Relaxed structures: Im-3m Fe(100) on P42/mnm MgSb2O6(001)

5 cells of Fe(100) on 2 of MgSb2O6(001), with [012] along [110]; the film is strained by +3.0% and +3.0% in the plane and −3.3% along its normal. The learned potential PET-MAD placed the film on the substrate, for up to three pairs of terminations. DFT then relaxed up to 6 Å on each side of the interface, with the rest of the substrate held and the rest of the film rigid, and the same atoms of each slab alone.

The interface (Fe45Mg8O48Sb16), relaxed in r2SCAN+rVV10:
117
Lattice="4.6503 4.6503 0 -4.6503 4.6503 0 0 0 43.2" pbc="T T F"
O -1.277 3.37 6.546
O -3.37 5.928 6.549
O 1.28 5.928 6.549
O -1.277 8.02 6.546
Sb 0 0 6.986
Sb 0 4.65 6.986
Mg 2.325 2.324 8.16
Mg 2.325 6.974 8.16
O 0.914 3.735 8.461
O -0.915 5.564 8.462
O 3.736 5.564 8.462
O 0.915 8.385 8.461
O -1.405 3.246 9.957
O 3.245 3.246 9.957
Sb -4.649 4.649 9.997
Sb 0.001 4.649 9.997
O -3.246 6.054 9.958
O 1.405 6.054 9.958
O -0.921 0.924 11.462
Sb -2.325 2.325 11.456
O -3.727 3.727 11.463
O 0.923 3.727 11.463
O -0.921 5.574 11.462
Sb -2.324 6.975 11.456
Mg 0 0 13.026
O 1.437 1.437 13.026
O -1.437 3.213 13.026
O 3.213 3.213 13.026
Mg 0 4.65 13.026
O 1.437 6.087 13.026
O -0.921 0.921 14.611
Sb -2.325 2.325 14.576
Sb 2.325 2.325 14.576
O -3.729 3.729 14.611
O 0.921 3.729 14.611
O -0.921 5.571 14.611
Sb 0 0 16.102
O 1.404 1.404 16.067
O -1.404 3.246 16.067
O 3.246 3.246 16.067
Sb 0 4.65 16.102
O 1.404 6.055 16.067
O -0.888 0.888 17.652
Mg -2.325 2.325 17.652
Mg 2.325 2.325 17.652
O -3.762 3.762 17.652
O 0.888 3.762 17.652
O -0.888 5.539 17.652
O 3.223 3.246 19.229
O -1.404 3.278 19.227
Sb 4.636 4.635 19.21
Sb 0.015 4.665 19.21
O -3.246 6.023 19.227
O 1.427 6.054 19.229
Sb -2.313 2.355 20.7
O 0.947 3.742 20.7
O -0.846 5.632 20.71
O 3.703 5.558 20.7
Sb -2.337 6.945 20.7
O 0.846 8.319 20.71
O -1.363 3.393 22.137
O -3.287 5.907 22.137
O 3.047 3.123 22.346
O 1.604 6.178 22.346
Mg 4.454 4.566 22.377
Mg 0.196 4.735 22.377
Sb -2.158 2.666 23.775
Sb -2.493 6.635 23.775
O -0.705 5.699 23.979
O 0.705 8.252 23.979
O -0.855 0.994 24.055
O 0.855 3.656 24.055
Fe -0.612 4.26 25.358
Fe -4.039 5.041 25.358
Fe 0 6.975 25.492
Fe 1.813 3.482 25.778
Fe 2.838 5.82 25.779
Fe -2.74 3.277 26.906
Fe -1.91 6.024 26.906
Fe 0 2.325 27.04
Fe 3.783 4.13 27.09
Fe 0.867 5.171 27.09
Fe 1.859 3.251 28.404
Fe -0.964 4.198 28.363
Fe -3.686 5.103 28.363
Fe 2.792 6.05 28.404
Fe 0 6.976 28.394
Fe 0 2.325 29.76
Fe -2.79 3.264 29.764
Fe 3.732 4.186 29.777
Fe 0.919 5.114 29.777
Fe -1.86 6.037 29.764
Fe 1.86 3.255 31.14
Fe -0.93 4.185 31.14
Fe -3.72 5.115 31.14
Fe 2.79 6.046 31.14
Fe 0 6.976 31.14
Fe 0 2.325 32.52
Fe -2.79 3.255 32.52
Fe 3.72 4.185 32.52
Fe 0.93 5.115 32.52
Fe -1.86 6.046 32.52
Fe 1.86 3.255 33.9
Fe -0.93 4.185 33.9
Fe -3.72 5.115 33.9
Fe 2.79 6.046 33.9
Fe 0 6.976 33.9
Fe 0 2.325 35.28
Fe -2.79 3.255 35.28
Fe 3.72 4.185 35.28
Fe 0.93 5.115 35.28
Fe -1.86 6.046 35.28
Fe 1.86 3.255 36.66
Fe -0.93 4.185 36.66
Fe -3.72 5.115 36.66
Fe 2.79 6.046 36.66
Fe 0 6.976 36.66

The strained slab of Im-3m Fe(100) alone (Fe45), relaxed in r2SCAN+rVV10:
45
Lattice="4.6503 4.6503 0 -4.6503 4.6503 0 0 0 25.6" pbc="T T F"
Fe 1.86 3.262 7.364
Fe -0.93 4.192 7.364
Fe -3.721 5.122 7.364
Fe 2.79 6.052 7.364
Fe 0 6.982 7.364
Fe 0 2.332 8.64
Fe -2.791 3.262 8.64
Fe 3.72 4.192 8.64
Fe 0.93 5.122 8.64
Fe -1.86 6.052 8.64
Fe 1.86 3.262 10.045
Fe -0.93 4.192 10.045
Fe -3.72 5.122 10.045
Fe 2.79 6.052 10.045
Fe 0 6.982 10.045
Fe 0 2.332 11.427
Fe -2.791 3.262 11.427
Fe 3.72 4.192 11.427
Fe 0.93 5.122 11.427
Fe -1.86 6.052 11.427
Fe 1.86 3.262 12.8
Fe -0.93 4.192 12.8
Fe -3.72 5.122 12.8
Fe 2.79 6.052 12.8
Fe 0 6.982 12.8
Fe 0 2.332 14.18
Fe -2.791 3.262 14.18
Fe 3.72 4.192 14.18
Fe 0.93 5.122 14.18
Fe -1.86 6.052 14.18
Fe 1.86 3.262 15.56
Fe -0.93 4.192 15.56
Fe -3.72 5.122 15.56
Fe 2.79 6.052 15.56
Fe 0 6.982 15.56
Fe 0 2.332 16.94
Fe -2.791 3.262 16.94
Fe 3.72 4.192 16.94
Fe 0.93 5.122 16.94
Fe -1.86 6.052 16.94
Fe 1.86 3.262 18.32
Fe -0.93 4.192 18.32
Fe -3.72 5.122 18.32
Fe 2.79 6.052 18.32
Fe 0 6.982 18.32
